Relaxed surfaces of Y2WO6 (P2/c)

Miller indices refer to the conventional cell with roughly a = 7.6 Å, b = 5.3 Å, c = 11.4 Å, beta = 104.4°. A slab's termination, or an adsorbate's site, needn't be the most stable one. Unless it was free, the lattice is the bulk crystal's, which may come from another functional.

A (013) slab with H2O added as an adsorbate (2 H, 73 O, 12 W and 24 Y atoms), relaxed in r2SCAN with the first 35 atoms held:
111
Lattice="7.6214 0 0 -2.8361 19.4315 0 0 0 24.3129" pbc="T T F"
O 0.918 1.744 6.225
O 4.068 8.852 6.527
O 2.443 18.797 6.91
O 1.29 12.362 7.043
O 4.906 6.051 7.07
O -0.114 9.989 7.065
O 1.307 6.131 7.225
O -0.36 15.551 7.186
O 3.702 15.82 7.336
O -2.485 18.065 7.313
O 3.117 2.761 7.403
O -1.705 12.148 7.416
Y 4.778 1.45 7.826
Y 3.051 4.916 7.788
W 4.843 7.875 7.782
Y 1.186 8.241 7.83
W 3.486 17.618 7.799
W 1.292 1.834 7.888
Y -0.625 5.31 7.908
O -0.931 7.551 7.933
W -0.045 11.539 7.94
Y 1.61 14.601 7.907
Y 3.855 11.085 7.999
Y -1.987 14.453 8.131
Y -0.376 17.499 8.134
O 2.556 0.418 8.241
O 7.169 1.326 8.399
O 0.936 3.679 8.396
O 3.482 13.22 8.521
O 1.699 16.773 8.534
O 2.04 10.151 8.594
O 5.324 3.78 8.757
O 3.442 7.231 8.803
O 5.045 9.373 8.892
O -0.028 13.511 8.898
O -1.788 16.346 9.469
O 3.544 18.241 9.536
O -0.27 11.064 9.769
O 4.784 1.514 9.945
O 3.221 4.608 9.977
O 1.08 7.946 10.027
O -0.255 5.611 10.08
O 2.274 14.628 10.207
O 1.352 1.766 10.258
O 3.936 11.378 10.277
O 5.242 13.757 10.304
W 3.493 13.242 10.548
O 0.069 17.793 10.473
W 4.892 3.53 10.586
Y 6.941 0.789 10.679
Y 1.195 3.896 10.734
O 5.804 7.536 10.744
Y 1.784 10.094 10.792
Y 2.149 16.871 10.778
Y 2.978 0.543 11.04
O 6.605 3.091 11.046
Y -0.208 13.198 11.041
Y 3.602 6.7 11.06
Y 5.47 9.845 11.127
W -0.099 7.103 11.209
O 1.869 12.276 11.341
W -1.549 16.824 11.27
O 4.324 16.309 11.511
O 3.4 8.843 11.59
O -0.332 15.433 11.613
O -1.996 18.685 11.55
O 5.045 5.008 11.726
O 3.709 2.702 11.786
O 1.569 6.018 11.8
O -0.018 9.095 11.897
O 2.217 18.994 12.05
O -1.616 11.828 12.266
O 3.731 13.722 12.347
O 7.369 1.281 12.925
O 1.97 16.552 12.917
O 1.356 3.42 13.014
O -0.529 6.805 13.012
O 2.759 0.482 13.234
O 0.241 13.272 13.289
O -1.532 16.849 13.299
O 3.82 6.928 13.367
O 5.2 9.284 13.367
O 2.267 10.236 13.543
Y 2.32 12.566 13.673
Y 3.932 15.612 13.685
W 3.42 8.782 13.831
Y -1.906 18.994 13.818
O 5.738 3.122 13.912
Y 0.332 15.458 13.91
W 1.991 18.531 13.877
Y 3.626 2.41 13.986
W -0.045 2.773 14.047
Y 5.438 5.393 13.981
Y 1.753 5.696 13.989
Y -0.186 9.028 14.041
W -1.547 12.425 14.011
O 1.667 7.879 14.349
O 3.652 17.918 14.397
O 4.422 11.998 14.503
O -1.756 14.227 14.481
O 3.496 4.518 14.616
O 2.302 14.512 14.63
O 4.913 0.651 14.748
O -0.074 4.585 14.782
O 0.665 17.701 14.782
O -0.533 11.201 14.878
O 0.724 1.778 15.293
O 3.908 8.801 15.521
O 6.05 7.526 15.569
H 5.158 8.078 15.658
H 6.337 7.323 16.466

A (013) slab with H2O added as an adsorbate (2 H, 73 O, 12 W and 24 Y atoms), relaxed in r2SCAN with the first 35 atoms held:
111
Lattice="7.6214 0 0 -2.8361 19.4315 0 0 0 24.3129" pbc="T T F"
O 0.918 1.744 6.225
O 4.068 8.852 6.527
O 2.443 18.797 6.91
O 1.29 12.362 7.043
O 4.906 6.051 7.07
O -0.114 9.989 7.065
O 1.307 6.131 7.225
O -0.36 15.551 7.186
O 3.702 15.82 7.336
O -2.485 18.065 7.313
O 3.117 2.761 7.403
O -1.705 12.148 7.416
Y 4.778 1.45 7.826
Y 3.051 4.916 7.788
W 4.843 7.875 7.782
Y 1.186 8.241 7.83
W 3.486 17.618 7.799
W 1.292 1.834 7.888
Y -0.625 5.31 7.908
O -0.931 7.551 7.933
W -0.045 11.539 7.94
Y 1.61 14.601 7.907
Y 3.855 11.085 7.999
Y -1.987 14.453 8.131
Y -0.376 17.499 8.134
O 2.556 0.418 8.241
O 7.169 1.326 8.399
O 0.936 3.679 8.396
O 3.482 13.22 8.521
O 1.699 16.773 8.534
O 2.04 10.151 8.594
O 5.324 3.78 8.757
O 3.442 7.231 8.803
O 5.045 9.373 8.892
O -0.028 13.511 8.898
O -1.78 16.344 9.475
O 3.55 18.238 9.536
O -0.279 11.053 9.774
O 4.79 1.507 9.944
O 3.221 4.6 9.976
O 1.073 7.972 10.022
O -0.256 5.616 10.067
O 2.284 14.641 10.198
O 1.362 1.767 10.255
O 3.929 11.37 10.286
O 5.241 13.753 10.3
W 3.488 13.246 10.543
O 0.072 17.796 10.477
W 4.908 3.527 10.593
Y 6.948 0.788 10.679
Y 1.191 3.894 10.732
O 5.796 7.541 10.735
Y 1.75 10.112 10.8
Y 2.151 16.878 10.779
Y 2.987 0.548 11.046
O 6.621 3.081 11.037
Y 3.626 6.641 11.04
Y -0.222 13.214 11.047
Y 5.499 9.855 11.11
W -0.1 7.106 11.194
O 1.855 12.297 11.314
W -1.545 16.832 11.276
O 4.328 16.317 11.514
O 3.378 8.81 11.605
O -0.331 15.435 11.621
O -1.989 18.691 11.556
O 5.065 4.996 11.722
O 3.729 2.699 11.793
O 1.579 6.026 11.778
O -0.045 9.078 11.921
O 2.226 18.996 12.048
O -1.622 11.828 12.26
O 3.726 13.733 12.338
O 7.378 1.298 12.923
O 1.971 16.554 12.917
O 1.369 3.435 13.009
O -0.518 6.763 12.979
O 2.776 0.488 13.24
O 3.81 6.918 13.315
O 0.239 13.264 13.296
O -1.528 16.856 13.303
O 5.151 9.294 13.379
O 2.292 10.273 13.405
W 3.354 8.779 13.668
Y 2.322 12.587 13.662
Y 3.934 15.626 13.687
Y -1.899 19.013 13.824
O 5.762 3.15 13.948
Y 0.332 15.464 13.914
W 1.995 18.541 13.877
Y 3.651 2.431 13.99
Y 1.766 5.688 13.976
W -1.55 12.411 14.011
W -0.027 2.784 14.058
Y 5.472 5.457 14.08
Y -0.32 8.916 14.107
O 1.686 7.929 14.271
O 3.657 17.925 14.392
O 4.412 11.998 14.494
O -1.755 14.216 14.482
O 3.504 4.537 14.623
O 2.304 14.521 14.629
O 4.928 0.661 14.747
O -0.021 4.576 14.808
O 0.675 17.706 14.785
O -0.559 11.164 14.87
O 0.743 1.766 15.288
O 6.177 7.375 15.431
O 3.799 8.823 15.502
H 4.716 8.545 15.697
H 6.488 7.18 16.32

A (013) slab with H2O added as an adsorbate (2 H, 73 O, 12 W and 24 Y atoms), relaxed in r2SCAN with the first 35 atoms held:
111
Lattice="7.6214 0 0 -2.8361 19.4315 0 0 0 24.3129" pbc="T T F"
O 0.918 1.744 6.225
O 4.068 8.852 6.527
O 2.443 18.797 6.91
O 1.29 12.362 7.043
O 4.906 6.051 7.07
O -0.114 9.989 7.065
O 1.307 6.131 7.225
O -0.36 15.551 7.186
O 3.702 15.82 7.336
O -2.485 18.065 7.313
O 3.117 2.761 7.403
O -1.705 12.148 7.416
Y 4.778 1.45 7.826
Y 3.051 4.916 7.788
W 4.843 7.875 7.782
Y 1.186 8.241 7.83
W 3.486 17.618 7.799
W 1.292 1.834 7.888
Y -0.625 5.31 7.908
O -0.931 7.551 7.933
W -0.045 11.539 7.94
Y 1.61 14.601 7.907
Y 3.855 11.085 7.999
Y -1.987 14.453 8.131
Y -0.376 17.499 8.134
O 2.556 0.418 8.241
O 7.169 1.326 8.399
O 0.936 3.679 8.396
O 3.482 13.22 8.521
O 1.699 16.773 8.534
O 2.04 10.151 8.594
O 5.324 3.78 8.757
O 3.442 7.231 8.803
O 5.045 9.373 8.892
O -0.028 13.511 8.898
O -1.78 16.343 9.474
O 3.55 18.238 9.536
O -0.278 11.053 9.774
O 4.789 1.506 9.944
O 3.221 4.6 9.976
O 1.071 7.973 10.022
O -0.258 5.618 10.067
O 2.282 14.638 10.199
O 1.361 1.767 10.255
O 3.929 11.369 10.286
O 5.241 13.752 10.3
W 3.488 13.245 10.544
O 0.072 17.796 10.476
W 4.906 3.526 10.592
Y 6.947 0.787 10.68
Y 1.19 3.894 10.73
O 5.795 7.543 10.739
Y 1.752 10.111 10.798
Y 2.152 16.877 10.779
Y 2.986 0.548 11.045
O 6.619 3.08 11.035
Y 3.625 6.642 11.04
Y -0.219 13.215 11.047
Y 5.499 9.856 11.112
W -0.1 7.107 11.196
O 1.857 12.294 11.32
W -1.544 16.833 11.276
O 4.329 16.316 11.514
O 3.375 8.809 11.611
O -0.33 15.436 11.621
O -1.989 18.691 11.554
O 5.064 4.995 11.722
O 3.727 2.698 11.792
O 1.577 6.027 11.777
O -0.041 9.079 11.925
O 2.226 18.996 12.047
O -1.621 11.832 12.26
O 3.726 13.733 12.339
O 7.377 1.299 12.923
O 1.972 16.554 12.916
O 1.365 3.438 13.007
O -0.519 6.761 12.982
O 2.776 0.487 13.24
O 3.806 6.911 13.313
O 0.241 13.266 13.297
O -1.527 16.858 13.303
O 5.156 9.291 13.372
O 2.308 10.273 13.426
W 3.358 8.773 13.676
Y 2.323 12.589 13.665
Y 3.936 15.626 13.687
Y -1.901 19.015 13.823
O 5.76 3.149 13.946
Y 0.333 15.466 13.915
W 1.995 18.542 13.877
Y 3.649 2.429 13.99
Y 1.766 5.689 13.975
W -1.548 12.414 14.009
W -0.029 2.785 14.058
Y 5.468 5.453 14.072
Y -0.327 8.919 14.11
O 1.68 7.928 14.271
O 3.657 17.925 14.391
O 4.415 12 14.496
O -1.754 14.22 14.481
O 3.502 4.534 14.623
O 2.305 14.523 14.63
O 4.929 0.662 14.747
O -0.023 4.576 14.811
O 0.677 17.706 14.786
O -0.558 11.165 14.867
O 0.746 1.766 15.285
O 6.158 7.38 15.438
O 3.823 8.781 15.501
H 4.73 8.453 15.693
H 6.48 7.157 16.317

A (013) slab with NH3 added as an adsorbate (3 H, 1 N, 72 O, 12 W and 24 Y atoms), relaxed in r2SCAN with the first 35 atoms held:
112
Lattice="7.6214 0 0 -2.8361 19.4315 0 0 0 24.3129" pbc="T T F"
O 0.918 1.744 6.225
O 4.068 8.852 6.527
O 2.443 18.797 6.91
O 1.29 12.362 7.043
O 4.906 6.051 7.07
O -0.114 9.989 7.065
O 1.307 6.131 7.225
O -0.36 15.551 7.186
O 3.702 15.82 7.336
O -2.485 18.065 7.313
O 3.117 2.761 7.403
O -1.705 12.148 7.416
Y 4.778 1.45 7.826
Y 3.051 4.916 7.788
W 4.843 7.875 7.782
Y 1.186 8.241 7.83
W 3.486 17.618 7.799
W 1.292 1.834 7.888
Y -0.625 5.31 7.908
O -0.931 7.551 7.933
W -0.045 11.539 7.94
Y 1.61 14.601 7.907
Y 3.855 11.085 7.999
Y -1.987 14.453 8.131
Y -0.376 17.499 8.134
O 2.556 0.418 8.241
O 7.169 1.326 8.399
O 0.936 3.679 8.396
O 3.482 13.22 8.521
O 1.699 16.773 8.534
O 2.04 10.151 8.594
O 5.324 3.78 8.757
O 3.442 7.231 8.803
O 5.045 9.373 8.892
O -0.028 13.511 8.898
O -1.795 16.348 9.46
O 3.538 18.249 9.534
O -0.266 11.068 9.765
O 4.773 1.519 9.948
O 3.214 4.603 9.979
O 1.087 7.927 10.035
O -0.254 5.611 10.1
O 2.275 14.627 10.208
O 1.344 1.767 10.27
O 3.941 11.382 10.271
O 5.244 13.757 10.306
W 3.495 13.243 10.547
O 0.074 17.791 10.462
W 4.874 3.514 10.578
Y 6.941 0.783 10.692
Y 1.191 3.897 10.74
O 5.807 7.533 10.756
Y 1.811 10.095 10.779
Y 2.146 16.875 10.767
Y -0.205 13.196 11.036
Y 2.961 0.526 11.055
O 6.586 3.09 11.064
Y 3.582 6.731 11.069
Y 5.461 9.845 11.133
W -0.102 7.108 11.231
O 1.876 12.273 11.346
W -1.556 16.827 11.26
O 4.317 16.305 11.502
O -1.994 18.677 11.522
O 3.433 8.863 11.556
O -0.332 15.434 11.595
O 5.022 5.012 11.716
O 3.693 2.692 11.789
O 1.56 6.022 11.833
O -0.003 9.119 11.863
O 2.218 19.003 12.052
O -1.603 11.819 12.278
O 3.739 13.715 12.349
O 1.954 16.557 12.898
O 7.382 1.261 12.965
O 1.345 3.413 13.014
O -0.55 6.866 13.052
O 2.772 0.417 13.262
O 0.242 13.281 13.28
O -1.533 16.834 13.29
O 3.837 6.954 13.417
O 5.228 9.305 13.413
O 2.219 10.215 13.568
Y 2.321 12.564 13.674
Y 3.923 15.614 13.663
O 5.709 3.082 13.9
Y 5.398 5.328 13.901
W 3.482 8.8 13.922
Y 0.332 15.454 13.888
W 1.973 18.526 13.877
Y -1.922 18.95 13.884
Y 3.601 2.384 13.986
W -0.061 2.783 14.039
Y 1.733 5.72 14.02
Y -0.005 9.18 13.98
W -1.547 12.443 14.016
O 1.659 7.874 14.411
O 3.632 17.908 14.376
O 4.425 11.996 14.502
O -1.76 14.238 14.485
O 3.471 4.495 14.594
O 2.307 14.513 14.622
O -0.138 4.62 14.722
O 4.889 0.63 14.786
O 0.72 17.631 14.835
O -0.508 11.262 14.907
O 0.712 1.896 15.352
O 3.856 8.893 15.586
N -1.574 18.614 16.336
H -0.604 18.321 16.432
H 1.14 0.08 16.794
H -2.157 17.937 16.814

A (013) slab with NH3 added as an adsorbate (3 H, 1 N, 72 O, 12 W and 24 Y atoms), relaxed in r2SCAN with the first 35 atoms held:
112
Lattice="7.6214 0 0 -2.8361 19.4315 0 0 0 24.3129" pbc="T T F"
O 0.918 1.744 6.225
O 4.068 8.852 6.527
O 2.443 18.797 6.91
O 1.29 12.362 7.043
O 4.906 6.051 7.07
O -0.114 9.989 7.065
O 1.307 6.131 7.225
O -0.36 15.551 7.186
O 3.702 15.82 7.336
O -2.485 18.065 7.313
O 3.117 2.761 7.403
O -1.705 12.148 7.416
Y 4.778 1.45 7.826
Y 3.051 4.916 7.788
W 4.843 7.875 7.782
Y 1.186 8.241 7.83
W 3.486 17.618 7.799
W 1.292 1.834 7.888
Y -0.625 5.31 7.908
O -0.931 7.551 7.933
W -0.045 11.539 7.94
Y 1.61 14.601 7.907
Y 3.855 11.085 7.999
Y -1.987 14.453 8.131
Y -0.376 17.499 8.134
O 2.556 0.418 8.241
O 7.169 1.326 8.399
O 0.936 3.679 8.396
O 3.482 13.22 8.521
O 1.699 16.773 8.534
O 2.04 10.151 8.594
O 5.324 3.78 8.757
O 3.442 7.231 8.803
O 5.045 9.373 8.892
O -0.028 13.511 8.898
O -1.794 16.349 9.463
O 3.54 18.246 9.536
O -0.264 11.067 9.764
O 4.777 1.52 9.945
O 3.216 4.611 9.975
O 1.096 7.912 10.036
O -0.25 5.604 10.096
O 2.276 14.635 10.211
O 1.342 1.765 10.26
O 3.947 11.381 10.279
O 5.245 13.753 10.313
O 0.066 17.795 10.465
W 4.877 3.523 10.577
W 3.49 13.244 10.567
Y 6.935 0.787 10.679
Y 1.198 3.894 10.743
O 5.807 7.523 10.748
Y 1.816 10.105 10.79
Y 2.145 16.87 10.771
Y 2.967 0.539 11.035
Y -0.188 13.197 11.034
O 6.588 3.097 11.056
Y 3.579 6.727 11.068
Y 5.465 9.846 11.121
W -0.102 7.102 11.224
O 1.874 12.277 11.329
W -1.554 16.822 11.261
O 3.441 8.852 11.55
O 4.319 16.311 11.504
O -1.999 18.682 11.544
O -0.331 15.442 11.606
O 5.025 5.018 11.715
O 3.685 2.708 11.775
O 1.56 6.013 11.839
O -0.015 9.106 11.841
O 2.209 19.008 12.049
O -1.559 11.806 12.274
O 3.732 13.718 12.362
O 7.358 1.261 12.925
O 1.967 16.568 12.911
O 1.339 3.402 13.018
O -0.549 6.856 13.052
O 2.742 0.477 13.224
O 0.253 13.297 13.292
O -1.544 16.845 13.295
O 3.828 6.959 13.436
O 5.223 9.287 13.407
O 2.192 10.195 13.467
Y 3.929 15.616 13.676
Y 2.313 12.562 13.783
Y -1.912 18.976 13.815
O 5.707 3.083 13.88
Y 5.4 5.323 13.9
W 3.456 8.818 13.884
Y -0.03 9.167 13.949
Y 0.335 15.477 13.905
W 1.985 18.533 13.873
Y 3.59 2.394 13.982
W -0.067 2.758 14.035
Y 1.725 5.72 14.025
W -1.512 12.444 14.007
O 1.648 7.882 14.414
O 3.645 17.924 14.399
O 4.46 11.983 14.462
O -1.75 14.235 14.496
O 3.471 4.503 14.595
O -0.133 4.586 14.743
O 2.3 14.566 14.655
O 4.892 0.648 14.755
O 0.652 17.707 14.775
O -0.51 11.236 14.914
O 0.704 1.786 15.295
O 3.776 9.048 15.556
N 2.145 11.778 16.154
H 2.713 10.94 16.268
H 1.202 11.581 16.469
H 2.532 12.497 16.755

A (013) slab with NH3 added as an adsorbate (3 H, 1 N, 72 O, 12 W and 24 Y atoms), relaxed in r2SCAN with the first 35 atoms held:
112
Lattice="7.6214 0 0 -2.8361 19.4315 0 0 0 24.3129" pbc="T T F"
O 0.918 1.744 6.225
O 4.068 8.852 6.527
O 2.443 18.797 6.91
O 1.29 12.362 7.043
O 4.906 6.051 7.07
O -0.114 9.989 7.065
O 1.307 6.131 7.225
O -0.36 15.551 7.186
O 3.702 15.82 7.336
O -2.485 18.065 7.313
O 3.117 2.761 7.403
O -1.705 12.148 7.416
Y 4.778 1.45 7.826
Y 3.051 4.916 7.788
W 4.843 7.875 7.782
Y 1.186 8.241 7.83
W 3.486 17.618 7.799
W 1.292 1.834 7.888
Y -0.625 5.31 7.908
O -0.931 7.551 7.933
W -0.045 11.539 7.94
Y 1.61 14.601 7.907
Y 3.855 11.085 7.999
Y -1.987 14.453 8.131
Y -0.376 17.499 8.134
O 2.556 0.418 8.241
O 7.169 1.326 8.399
O 0.936 3.679 8.396
O 3.482 13.22 8.521
O 1.699 16.773 8.534
O 2.04 10.151 8.594
O 5.324 3.78 8.757
O 3.442 7.231 8.803
O 5.045 9.373 8.892
O -0.028 13.511 8.898
O -1.795 16.348 9.461
O 3.54 18.243 9.536
O -0.265 11.068 9.767
O 4.777 1.515 9.943
O 3.215 4.606 9.975
O 1.096 7.922 10.035
O -0.254 5.621 10.093
O 2.272 14.623 10.211
O 1.344 1.769 10.259
O 3.945 11.382 10.274
O 5.245 13.759 10.308
W 3.497 13.24 10.549
O 0.067 17.794 10.463
W 4.876 3.522 10.576
Y 6.937 0.789 10.677
Y 1.187 3.905 10.734
O 5.8 7.532 10.764
Y 1.794 10.085 10.784
Y 2.144 16.87 10.773
Y 2.967 0.54 11.032
Y -0.199 13.195 11.037
O 6.589 3.096 11.051
Y 3.579 6.731 11.068
Y 5.466 9.84 11.144
W -0.104 7.116 11.241
O 1.876 12.268 11.349
W -1.554 16.824 11.261
O 4.319 16.308 11.505
O -1.999 18.683 11.541
O 3.422 8.864 11.578
O -0.33 15.442 11.6
O 5.026 5.013 11.71
O 3.694 2.7 11.781
O 1.566 6.013 11.826
O -0.016 9.089 11.872
O 2.212 18.998 12.048
O -1.592 11.821 12.283
O 3.738 13.717 12.351
O 7.362 1.261 12.923
O 1.969 16.557 12.913
O 1.338 3.404 13.011
O -0.54 6.815 13.053
O 2.754 0.466 13.226
O 0.245 13.303 13.274
O -1.538 16.848 13.29
O 3.863 6.949 13.403
O 5.215 9.319 13.419
O 2.228 10.224 13.583
Y 2.319 12.569 13.675
Y 3.928 15.617 13.679
Y -1.912 18.98 13.814
O 5.719 3.08 13.881
Y 5.412 5.321 13.893
W 3.474 8.795 13.903
Y 0.333 15.47 13.902
W 1.985 18.531 13.873
Y 3.602 2.387 13.983
W -0.057 2.755 14.038
Y 1.731 5.701 14.006
W -1.543 12.462 14.016
Y -0.009 9.167 14.052
O 1.691 7.857 14.364
O 3.647 17.919 14.395
O 4.431 12.013 14.513
O -1.76 14.26 14.475
O 3.479 4.497 14.592
O 2.304 14.517 14.63
O 4.9 0.645 14.756
O -0.117 4.572 14.764
O 0.659 17.7 14.779
O -0.493 11.312 14.927
O 0.72 1.77 15.288
O 3.839 8.877 15.589
H 5.577 8.732 16.176
N -1.022 8.655 16.278
H -0.819 7.834 16.836
H -0.746 9.457 16.837

A (013) slab with NH3 added as an adsorbate (3 H, 1 N, 72 O, 12 W and 24 Y atoms), relaxed in r2SCAN with the first 35 atoms held:
112
Lattice="7.6214 0 0 -2.8361 19.4315 0 0 0 24.3129" pbc="T T F"
O 0.918 1.744 6.225
O 4.068 8.852 6.527
O 2.443 18.797 6.91
O 1.29 12.362 7.043
O 4.906 6.051 7.07
O -0.114 9.989 7.065
O 1.307 6.131 7.225
O -0.36 15.551 7.186
O 3.702 15.82 7.336
O -2.485 18.065 7.313
O 3.117 2.761 7.403
O -1.705 12.148 7.416
Y 4.778 1.45 7.826
Y 3.051 4.916 7.788
W 4.843 7.875 7.782
Y 1.186 8.241 7.83
W 3.486 17.618 7.799
W 1.292 1.834 7.888
Y -0.625 5.31 7.908
O -0.931 7.551 7.933
W -0.045 11.539 7.94
Y 1.61 14.601 7.907
Y 3.855 11.085 7.999
Y -1.987 14.453 8.131
Y -0.376 17.499 8.134
O 2.556 0.418 8.241
O 7.169 1.326 8.399
O 0.936 3.679 8.396
O 3.482 13.22 8.521
O 1.699 16.773 8.534
O 2.04 10.151 8.594
O 5.324 3.78 8.757
O 3.442 7.231 8.803
O 5.045 9.373 8.892
O -0.028 13.511 8.898
O -1.792 16.344 9.464
O 3.543 18.239 9.536
O -0.265 11.068 9.766
O 4.782 1.509 9.943
O 3.212 4.614 9.974
O 1.084 7.928 10.035
O -0.256 5.611 10.098
O 2.273 14.624 10.211
O 1.348 1.764 10.257
O 3.941 11.38 10.273
O 5.244 13.755 10.307
W 3.496 13.242 10.549
O 0.067 17.79 10.467
W 4.886 3.538 10.586
Y 6.934 0.788 10.675
Y 1.195 3.893 10.735
O 5.808 7.536 10.762
Y 1.809 10.092 10.779
Y 2.145 16.87 10.775
Y 2.976 0.54 11.028
O 6.597 3.092 11.049
Y -0.203 13.194 11.038
Y 3.593 6.719 11.071
Y 5.465 9.843 11.131
W -0.099 7.101 11.23
O 1.875 12.27 11.348
W -1.554 16.821 11.265
O 4.319 16.303 11.506
O -2 18.678 11.543
O 3.43 8.859 11.573
O -0.333 15.434 11.607
O 5.034 5.019 11.711
O 3.704 2.703 11.78
O 1.565 6.018 11.824
O -0.004 9.116 11.864
O 2.213 18.99 12.048
O -1.6 11.816 12.277
O 3.736 13.716 12.351
O 7.355 1.261 12.92
O 1.968 16.548 12.914
O 1.342 3.395 13
O -0.534 6.847 13.053
O 2.758 0.465 13.222
O 0.241 13.281 13.283
O -1.54 16.841 13.295
O 3.823 6.952 13.413
O 5.227 9.297 13.412
O 2.215 10.204 13.561
Y 2.319 12.564 13.675
Y 3.926 15.615 13.68
Y -1.912 18.983 13.812
O 5.728 3.093 13.92
W 3.477 8.79 13.901
Y 0.331 15.461 13.904
W 1.983 18.528 13.874
Y 3.608 2.393 13.977
W -0.05 2.753 14.04
Y 5.424 5.352 14.003
Y 1.734 5.704 14.007
Y -0.006 9.168 13.976
W -1.546 12.438 14.016
O 1.656 7.866 14.426
O 3.644 17.916 14.394
O 4.424 11.989 14.498
O -1.762 14.233 14.483
O 3.461 4.49 14.612
O 2.302 14.508 14.628
O 4.898 0.641 14.757
O -0.073 4.558 14.775
O 0.659 17.692 14.778
O -0.509 11.252 14.906
O 0.73 1.754 15.28
O 3.863 8.883 15.579
N 5.38 6.487 16.245
H 4.906 7.397 16.227
H 4.784 5.871 16.789
H 6.242 6.58 16.771

A (013) slab (72 O, 12 W and 24 Y atoms), relaxed in r2SCAN with the first 35 atoms held:
108
Lattice="7.6214 0 0 -2.8361 19.4315 0 0 0 24.3129" pbc="T T F"
O 0.918 1.744 6.225
O 4.068 8.852 6.527
O 2.443 18.797 6.91
O 1.29 12.362 7.043
O 4.906 6.051 7.07
O -0.114 9.989 7.065
O 1.307 6.131 7.225
O -0.36 15.551 7.186
O 3.702 15.82 7.336
O -2.485 18.065 7.313
O 3.117 2.761 7.403
O -1.705 12.148 7.416
Y 4.778 1.45 7.826
Y 3.051 4.916 7.788
W 4.843 7.875 7.782
Y 1.186 8.241 7.83
W 3.486 17.618 7.799
W 1.292 1.834 7.888
Y -0.625 5.31 7.908
O -0.931 7.551 7.933
W -0.045 11.539 7.94
Y 1.61 14.601 7.907
Y 3.855 11.085 7.999
Y -1.987 14.453 8.131
Y -0.376 17.499 8.134
O 2.556 0.418 8.241
O 7.169 1.326 8.399
O 0.936 3.679 8.396
O 3.482 13.22 8.521
O 1.699 16.773 8.534
O 2.04 10.151 8.594
O 5.324 3.78 8.757
O 3.442 7.231 8.803
O 5.045 9.373 8.892
O -0.028 13.511 8.898
O -1.794 16.346 9.463
O 3.54 18.243 9.536
O -0.264 11.068 9.765
O 4.778 1.517 9.945
O 3.216 4.612 9.976
O 1.089 7.924 10.038
O -0.251 5.613 10.1
O 2.273 14.625 10.21
O 1.343 1.766 10.258
O 3.944 11.383 10.272
O 5.245 13.758 10.307
W 3.497 13.242 10.55
O 0.067 17.792 10.465
W 4.878 3.524 10.579
Y 6.936 0.787 10.678
Y 1.196 3.898 10.74
O 5.81 7.534 10.762
Y 1.811 10.092 10.781
Y 2.144 16.868 10.775
Y 2.967 0.538 11.034
Y -0.201 13.194 11.037
O 6.59 3.096 11.052
Y 3.582 6.733 11.073
Y 5.464 9.843 11.136
W -0.099 7.106 11.236
O 1.877 12.27 11.348
W -1.553 16.82 11.264
O 4.32 16.303 11.506
O -2 18.679 11.541
O 3.435 8.863 11.554
O -0.329 15.437 11.603
O 5.029 5.017 11.715
O 3.692 2.705 11.779
O 1.562 6.018 11.838
O 0 9.113 11.869
O 2.207 18.993 12.05
O -1.596 11.819 12.277
O 3.738 13.715 12.351
O 7.353 1.257 12.921
O 1.972 16.549 12.915
O 1.336 3.402 13.009
O -0.545 6.849 13.058
O 2.737 0.48 13.221
O 0.245 13.288 13.279
O -1.538 16.842 13.292
O 3.842 6.952 13.417
O 5.23 9.304 13.412
O 2.222 10.212 13.569
Y 2.319 12.562 13.679
Y 3.931 15.608 13.682
Y -1.913 18.979 13.816
O 5.71 3.078 13.885
Y 5.403 5.318 13.906
W 3.486 8.795 13.925
Y 0.334 15.46 13.906
W 1.991 18.521 13.875
Y 3.592 2.387 13.986
W -0.063 2.755 14.032
Y 1.727 5.714 14.026
Y 0.001 9.18 13.987
W -1.543 12.444 14.014
O 1.661 7.87 14.41
O 3.649 17.911 14.4
O 4.428 11.997 14.499
O -1.759 14.241 14.477
O 3.471 4.499 14.588
O 2.303 14.51 14.628
O 4.894 0.639 14.749
O -0.127 4.578 14.745
O 0.655 17.697 14.771
O -0.499 11.264 14.903
O 0.722 1.776 15.28
O 3.861 8.888 15.588
